Relaxed structures from a DFT study of an adlayer of atomic F on Al-terminated RuAl(100)

They can include metastable forms and reference structures, such as a clean host or a free molecule. Learned potentials proposed many of the starting structures, and made any amorphous part.

A slab (Al48F22Ru36), relaxed in rev-vdW-DF2 with the first 48 atoms held:
106
Lattice="10.7907 0 0 -4.1503 9.9606 0 0 0 25" pbc="T T F"
Al 0 0 6
Al 4.15 0.83 6
Al 8.3 1.66 6
Al 1.66 2.49 6
Al 5.81 3.32 6
Al -0.83 4.15 6
Al 3.32 4.98 6
Al 7.471 5.81 6
Al 0.83 6.64 6
Al 4.98 7.471 6
Al -1.66 8.3 6
Al 2.49 9.131 6
Ru 2.075 0.415 7.496
Ru 6.225 1.245 7.496
Ru -0.415 2.075 7.496
Ru 3.735 2.905 7.496
Ru 7.886 3.735 7.496
Ru 1.245 4.565 7.496
Ru 5.395 5.395 7.496
Ru -1.245 6.225 7.496
Ru 2.905 7.056 7.496
Ru 7.055 7.886 7.496
Ru 0.415 8.716 7.496
Ru 4.565 9.546 7.496
Al 0 0 8.993
Al 4.15 0.83 8.993
Al 8.3 1.66 8.993
Al 1.66 2.49 8.993
Al 5.81 3.32 8.993
Al -0.83 4.15 8.993
Al 3.32 4.98 8.993
Al 7.471 5.81 8.993
Al 0.83 6.64 8.993
Al 4.98 7.471 8.993
Al -1.66 8.3 8.993
Al 2.49 9.131 8.993
Ru 2.075 0.415 10.489
Ru 6.225 1.245 10.489
Ru -0.415 2.075 10.489
Ru 3.735 2.905 10.489
Ru 7.886 3.735 10.489
Ru 1.245 4.565 10.489
Ru 5.395 5.395 10.489
Ru -1.245 6.225 10.489
Ru 2.905 7.056 10.489
Ru 7.055 7.886 10.489
Ru 0.415 8.716 10.489
Ru 4.565 9.546 10.489
Al 0.089 0.076 11.963
Al 4.165 0.784 11.992
Al 8.271 1.77 11.98
Al 1.635 2.481 12.003
Al 5.871 3.339 12.014
Al -0.891 4.131 12.014
Al 3.346 4.99 12.005
Al 7.5 5.7 11.979
Al 0.816 6.686 11.992
Al 4.891 7.394 11.964
Al -1.58 8.325 12.001
Al 2.41 9.107 12
Ru 7.041 7.856 13.146
Ru 4.58 9.575 13.146
Ru 3.731 2.81 13.371
Ru 1.249 4.658 13.369
Ru 6.215 1.295 13.471
Ru -0.525 1.982 13.503
Ru 5.506 5.488 13.504
Ru -1.234 6.176 13.471
Ru 2.092 0.392 13.579
Ru 2.888 7.081 13.581
Ru 0.415 8.715 13.593
Ru 7.885 3.735 13.777
F 7.635 0.32 15.04
F 0.353 3.396 15.01
F 4.625 4.075 15.009
F -2.654 7.15 15.039
F 5.809 8.716 15.017
Al 1.918 2.404 15.138
Al 3.061 5.07 15.139
Al 4.449 0.695 15.294
Al 0.532 6.778 15.295
Al 0.222 0.257 15.505
Al 4.757 7.214 15.507
Al -1.629 8.728 15.541
Al 2.461 8.703 15.545
Al 8.626 1.869 15.632
Al 6.123 3.004 15.618
Al -1.144 4.468 15.617
Al 7.144 5.603 15.631
F 2.489 3.737 16.248
F 4.723 2.152 16.388
F 0.257 5.319 16.387
F 3.284 0.115 16.543
F 1.114 1.585 16.499
F 3.866 5.884 16.502
F 1.696 7.356 16.546
F -0.732 7.556 16.49
F 1.561 9.875 16.49
F 9.593 0.644 16.558
F 6.178 6.828 16.558
F 3.925 8.402 16.59
F -3.094 9.029 16.585
F 7.227 2.047 16.73
F 9.493 3.092 16.734
F 6.276 4.38 16.734
F -2.248 5.424 16.73

A slab (Al48F22Ru36), relaxed in rev-vdW-DF2 with the first 48 atoms held:
106
Lattice="10.7907 0 0 -4.1503 9.9606 0 0 0 25" pbc="T T F"
Al 0 0 6
Al 4.15 0.83 6
Al 8.3 1.66 6
Al 1.66 2.49 6
Al 5.81 3.32 6
Al -0.83 4.15 6
Al 3.32 4.98 6
Al 7.471 5.81 6
Al 0.83 6.64 6
Al 4.98 7.471 6
Al -1.66 8.3 6
Al 2.49 9.131 6
Ru 2.075 0.415 7.496
Ru 6.225 1.245 7.496
Ru -0.415 2.075 7.496
Ru 3.735 2.905 7.496
Ru 7.886 3.735 7.496
Ru 1.245 4.565 7.496
Ru 5.395 5.395 7.496
Ru -1.245 6.225 7.496
Ru 2.905 7.056 7.496
Ru 7.055 7.886 7.496
Ru 0.415 8.716 7.496
Ru 4.565 9.546 7.496
Al 0 0 8.993
Al 4.15 0.83 8.993
Al 8.3 1.66 8.993
Al 1.66 2.49 8.993
Al 5.81 3.32 8.993
Al -0.83 4.15 8.993
Al 3.32 4.98 8.993
Al 7.471 5.81 8.993
Al 0.83 6.64 8.993
Al 4.98 7.471 8.993
Al -1.66 8.3 8.993
Al 2.49 9.131 8.993
Ru 2.075 0.415 10.489
Ru 6.225 1.245 10.489
Ru -0.415 2.075 10.489
Ru 3.735 2.905 10.489
Ru 7.886 3.735 10.489
Ru 1.245 4.565 10.489
Ru 5.395 5.395 10.489
Ru -1.245 6.225 10.489
Ru 2.905 7.056 10.489
Ru 7.055 7.886 10.489
Ru 0.415 8.716 10.489
Ru 4.565 9.546 10.489
Al 4.124 0.818 11.9
Al 5.873 3.375 11.94
Al -1.61 8.304 11.902
Al 0.061 0.105 12.013
Al 8.316 1.736 12.024
Al 1.679 2.427 12.02
Al -0.879 4.151 12.007
Al 3.325 5.015 12.022
Al 7.467 5.728 11.958
Al 4.909 7.394 11.985
Al 2.399 9.089 12.027
Al 0.834 6.693 12.06
Ru 7.072 7.883 13.17
Ru 4.556 9.536 13.229
Ru 6.13 1.294 13.276
Ru 3.796 2.883 13.291
Ru 1.205 4.509 13.425
Ru -1.278 6.255 13.386
Ru 5.508 5.444 13.542
Ru 2.207 0.222 13.639
Ru -0.378 2.111 13.573
Ru 2.901 7.076 13.601
Ru 7.836 3.735 13.658
Ru 0.256 8.897 13.709
Al 3.22 5.005 15.047
F 5.815 8.684 15.024
F -2.678 7.143 15.094
F 7.647 0.256 15.151
Al 2.011 2.36 15.162
Al -1.042 4.329 15.229
Al 0.64 6.727 15.152
F 4.635 3.752 15.269
F 5.598 1.606 15.441
Al 0.231 0.275 15.487
Al 4.799 7.155 15.546
Al 8.752 1.789 15.582
Al 6.387 3.179 15.595
Al 7.175 5.633 15.65
Al 2.513 8.649 15.653
Al -1.663 8.55 15.772
Al 4.373 0.376 15.902
F 0.34 5.143 16.036
F 2.309 3.883 16.133
F 3.445 1.818 16.302
F -0.699 7.242 16.414
F 1.047 1.607 16.468
F -1.024 3.05 16.476
F -2.128 5.235 16.509
F 3.939 5.804 16.486
F 1.704 7.245 16.531
F 9.614 0.577 16.599
F 6.23 6.831 16.623
F -3.157 9.031 16.635
F 3.972 8.305 16.672
F 7.451 2.205 16.752
F 6.347 4.422 16.837
F 1.651 9.706 16.848
F -0.824 9.518 17.086

A slab (Al48F23Ru36), relaxed in rev-vdW-DF2 with the first 48 atoms held:
107
Lattice="10.7907 0 0 -4.1503 9.9606 0 0 0 25" pbc="T T F"
Al 0 0 6
Al 4.15 0.83 6
Al 8.3 1.66 6
Al 1.66 2.49 6
Al 5.81 3.32 6
Al -0.83 4.15 6
Al 3.32 4.98 6
Al 7.471 5.81 6
Al 0.83 6.64 6
Al 4.98 7.471 6
Al -1.66 8.3 6
Al 2.49 9.131 6
Ru 2.075 0.415 7.496
Ru 6.225 1.245 7.496
Ru -0.415 2.075 7.496
Ru 3.735 2.905 7.496
Ru 7.886 3.735 7.496
Ru 1.245 4.565 7.496
Ru 5.395 5.395 7.496
Ru -1.245 6.225 7.496
Ru 2.905 7.056 7.496
Ru 7.055 7.886 7.496
Ru 0.415 8.716 7.496
Ru 4.565 9.546 7.496
Al 0 0 8.993
Al 4.15 0.83 8.993
Al 8.3 1.66 8.993
Al 1.66 2.49 8.993
Al 5.81 3.32 8.993
Al -0.83 4.15 8.993
Al 3.32 4.98 8.993
Al 7.471 5.81 8.993
Al 0.83 6.64 8.993
Al 4.98 7.471 8.993
Al -1.66 8.3 8.993
Al 2.49 9.131 8.993
Ru 2.075 0.415 10.489
Ru 6.225 1.245 10.489
Ru -0.415 2.075 10.489
Ru 3.735 2.905 10.489
Ru 7.886 3.735 10.489
Ru 1.245 4.565 10.489
Ru 5.395 5.395 10.489
Ru -1.245 6.225 10.489
Ru 2.905 7.056 10.489
Ru 7.055 7.886 10.489
Ru 0.415 8.716 10.489
Ru 4.565 9.546 10.489
Al 4.166 0.779 11.944
Al 0.082 0.06 11.95
Al 8.215 1.768 12.026
Al 1.615 2.452 12.011
Al 5.906 3.348 12.013
Al -0.904 4.132 12.013
Al 3.366 5.02 11.997
Al 7.495 5.719 11.977
Al 0.816 6.755 12.039
Al 4.916 7.373 11.972
Al -1.579 8.286 11.974
Al 2.386 9.118 12.03
Ru 4.58 9.55 13.131
Ru 3.767 2.852 13.222
Ru 7.052 7.864 13.176
Ru 1.255 4.675 13.33
Ru 2.108 0.27 13.54
Ru -0.546 1.966 13.499
Ru -1.233 6.179 13.476
Ru 6.102 1.297 13.556
Ru 5.536 5.469 13.556
Ru 2.914 7.085 13.58
Ru 0.351 8.871 13.725
Ru 7.886 3.772 13.802
F 0.25 3.455 14.957
F 5.839 8.684 15.026
F 7.637 0.286 15.059
Al 1.781 2.529 15.074
F 4.615 3.913 15.127
Al 3.146 5.057 15.09
F -2.628 7.139 15.075
F 3.311 1.701 15.299
Al 0.573 6.761 15.266
Al 0.219 0.235 15.463
Al 4.81 7.175 15.527
Al 8.68 1.835 15.619
Al 2.523 8.659 15.584
Al 6.17 2.997 15.72
Al -1.17 4.485 15.684
Al 7.151 5.61 15.685
Al -1.565 8.671 15.661
Al 4.647 0.595 15.864
F 2.373 3.838 16.19
F 1.083 1.595 16.412
F 0.269 5.302 16.37
F 3.921 5.846 16.493
F 1.74 7.286 16.534
F -0.702 7.439 16.536
F 9.617 0.603 16.558
F 6.218 6.843 16.618
F 3.989 8.349 16.613
F -3.068 9.056 16.585
F -1.24 3.072 16.745
F 5.011 2.099 16.801
F 7.362 2.052 16.768
F 6.317 4.394 16.803
F -2.245 5.421 16.801
F 1.793 9.745 16.811
F -0.767 9.849 16.878

A slab (Al48F23Ru36), relaxed in rev-vdW-DF2 with the first 48 atoms held:
107
Lattice="10.7907 0 0 -4.1503 9.9606 0 0 0 25" pbc="T T F"
Al 0 0 6
Al 4.15 0.83 6
Al 8.3 1.66 6
Al 1.66 2.49 6
Al 5.81 3.32 6
Al -0.83 4.15 6
Al 3.32 4.98 6
Al 7.471 5.81 6
Al 0.83 6.64 6
Al 4.98 7.471 6
Al -1.66 8.3 6
Al 2.49 9.131 6
Ru 2.075 0.415 7.496
Ru 6.225 1.245 7.496
Ru -0.415 2.075 7.496
Ru 3.735 2.905 7.496
Ru 7.886 3.735 7.496
Ru 1.245 4.565 7.496
Ru 5.395 5.395 7.496
Ru -1.245 6.225 7.496
Ru 2.905 7.056 7.496
Ru 7.055 7.886 7.496
Ru 0.415 8.716 7.496
Ru 4.565 9.546 7.496
Al 0 0 8.993
Al 4.15 0.83 8.993
Al 8.3 1.66 8.993
Al 1.66 2.49 8.993
Al 5.81 3.32 8.993
Al -0.83 4.15 8.993
Al 3.32 4.98 8.993
Al 7.471 5.81 8.993
Al 0.83 6.64 8.993
Al 4.98 7.471 8.993
Al -1.66 8.3 8.993
Al 2.49 9.131 8.993
Ru 2.075 0.415 10.489
Ru 6.225 1.245 10.489
Ru -0.415 2.075 10.489
Ru 3.735 2.905 10.489
Ru 7.886 3.735 10.489
Ru 1.245 4.565 10.489
Ru 5.395 5.395 10.489
Ru -1.245 6.225 10.489
Ru 2.905 7.056 10.489
Ru 7.055 7.886 10.489
Ru 0.415 8.716 10.489
Ru 4.565 9.546 10.489
Al 0.104 0.032 11.906
Al 4.158 0.802 11.919
Al 5.839 3.326 11.919
Al 4.99 7.362 11.906
Al 8.198 1.679 12.039
Al 1.705 2.33 11.992
Al -1.061 4.116 12.049
Al 3.485 4.999 11.993
Al 7.478 5.809 11.986
Al 0.773 6.867 12.049
Al -1.657 8.293 11.984
Al 2.432 9.218 12.04
Ru 1.21 4.588 12.941
Ru -0.511 1.965 13.382
Ru 2.97 7.186 13.383
Ru 4.837 9.364 13.373
Ru 3.769 2.881 13.487
Ru -1.197 6.195 13.47
Ru 6.902 7.988 13.454
Ru 2.189 0.314 13.581
Ru 5.531 5.332 13.581
Ru 7.7 3.727 13.733
Ru 0.346 8.889 13.734
Ru 5.641 1.641 13.974
F 7.523 0.379 14.824
F 0.479 3.396 14.752
F 2.03 5.721 14.752
F -2.598 7.129 14.957
Al 0.246 0.209 15.263
Al 2.019 2.396 15.321
Al 3.548 4.684 15.322
Al 4.882 7.162 15.265
Al 8.634 1.824 15.427
Al -1.049 4.416 15.397
Al 0.5 6.738 15.4
Al 2.467 8.757 15.426
Al 7.129 5.524 15.699
Al -1.529 8.72 15.701
F 9.552 0.464 16.246
F 4.075 8.435 16.247
Al 4.629 0.723 16.339
Al 6.089 2.914 16.346
F 2.241 3.901 16.305
F 0.249 5.227 16.348
F 0.852 1.562 16.362
F 3.867 6.082 16.363
F 3.207 1.759 16.458
F -1.189 3.021 16.472
F 4.589 3.832 16.463
F -2.114 5.374 16.532
F 6.234 6.877 16.489
F -0.793 7.352 16.536
F 1.736 7.404 16.473
F -3.123 9.032 16.488
F 7.527 1.942 16.812
F 1.93 9.733 16.81
F 6.717 4.378 17.109
F -0.631 9.546 17.109
F 5.285 1.867 17.598

A slab (Al48F24Ru36), relaxed in rev-vdW-DF2 with the first 48 atoms held:
108
Lattice="10.7907 0 0 -4.1503 9.9606 0 0 0 25" pbc="T T F"
Al 0 0 6
Al 4.15 0.83 6
Al 8.3 1.66 6
Al 1.66 2.49 6
Al 5.81 3.32 6
Al -0.83 4.15 6
Al 3.32 4.98 6
Al 7.471 5.81 6
Al 0.83 6.64 6
Al 4.98 7.471 6
Al -1.66 8.3 6
Al 2.49 9.131 6
Ru 2.075 0.415 7.496
Ru 6.225 1.245 7.496
Ru -0.415 2.075 7.496
Ru 3.735 2.905 7.496
Ru 7.886 3.735 7.496
Ru 1.245 4.565 7.496
Ru 5.395 5.395 7.496
Ru -1.245 6.225 7.496
Ru 2.905 7.056 7.496
Ru 7.055 7.886 7.496
Ru 0.415 8.716 7.496
Ru 4.565 9.546 7.496
Al 0 0 8.993
Al 4.15 0.83 8.993
Al 8.3 1.66 8.993
Al 1.66 2.49 8.993
Al 5.81 3.32 8.993
Al -0.83 4.15 8.993
Al 3.32 4.98 8.993
Al 7.471 5.81 8.993
Al 0.83 6.64 8.993
Al 4.98 7.471 8.993
Al -1.66 8.3 8.993
Al 2.49 9.131 8.993
Ru 2.075 0.415 10.489
Ru 6.225 1.245 10.489
Ru -0.415 2.075 10.489
Ru 3.735 2.905 10.489
Ru 7.886 3.735 10.489
Ru 1.245 4.565 10.489
Ru 5.395 5.395 10.489
Ru -1.245 6.225 10.489
Ru 2.905 7.056 10.489
Ru 7.055 7.886 10.489
Ru 0.415 8.716 10.489
Ru 4.565 9.546 10.489
Al 10.75 0.061 11.834
Al 4.191 0.769 11.834
Al 1.588 2.504 11.834
Al -1.588 8.287 11.834
Al 5.841 3.321 11.964
Al 3.309 5.009 11.963
Al 7.483 5.781 11.965
Al 4.949 7.471 11.965
Al 8.292 1.676 12.068
Al -0.849 4.153 12.067
Al 0.848 6.638 12.068
Al 2.5 9.114 12.067
Ru 2.074 0.415 13.224
Ru 5.395 5.395 13.232
Ru -0.374 2.047 13.509
Ru 0.375 8.742 13.508
Ru 5.711 1.511 13.618
Ru 1.691 4.191 13.619
Ru -1.687 6.6 13.619
Ru 5.083 9.28 13.62
Ru 3.404 2.405 13.74
Ru 7.855 3.756 13.668
Ru 2.936 7.034 13.668
Ru -3.402 8.383 13.739
F 7.47 0.416 14.737
F 0.002 5.394 14.737
F 4.709 4.365 15.149
F 6.082 6.425 15.149
Al 8.523 1.761 15.438
Al -0.84 3.905 15.436
Al 0.839 6.884 15.437
Al 2.268 9.027 15.435
F 0.691 1.338 15.665
Al 6.131 3.253 15.661
Al 3.135 5.249 15.661
Al 7.656 5.541 15.661
Al 4.661 7.537 15.661
F -0.691 9.452 15.666
Al 4.218 1.161 15.924
Al 1.94 2.681 15.924
Al -1.939 8.109 15.925
Al 6.571 9.628 15.925
F 5.626 0.313 16.527
F 9.316 0.517 16.533
F 0.616 3.653 16.529
F -0.616 7.137 16.531
F 7.193 2.079 16.558
F -1.643 5.011 16.557
F 1.643 5.78 16.558
F 3.597 8.711 16.557
F 9.385 2.736 16.656
F 1.405 8.055 16.655
F 4.93 2.571 16.814
F 2.967 3.88 16.816
F 6.624 4.576 16.786
F 4.167 6.214 16.786
F 7.823 6.911 16.815
F 5.86 8.219 16.816
F 2.776 1.466 16.988
F -2.776 9.325 16.988
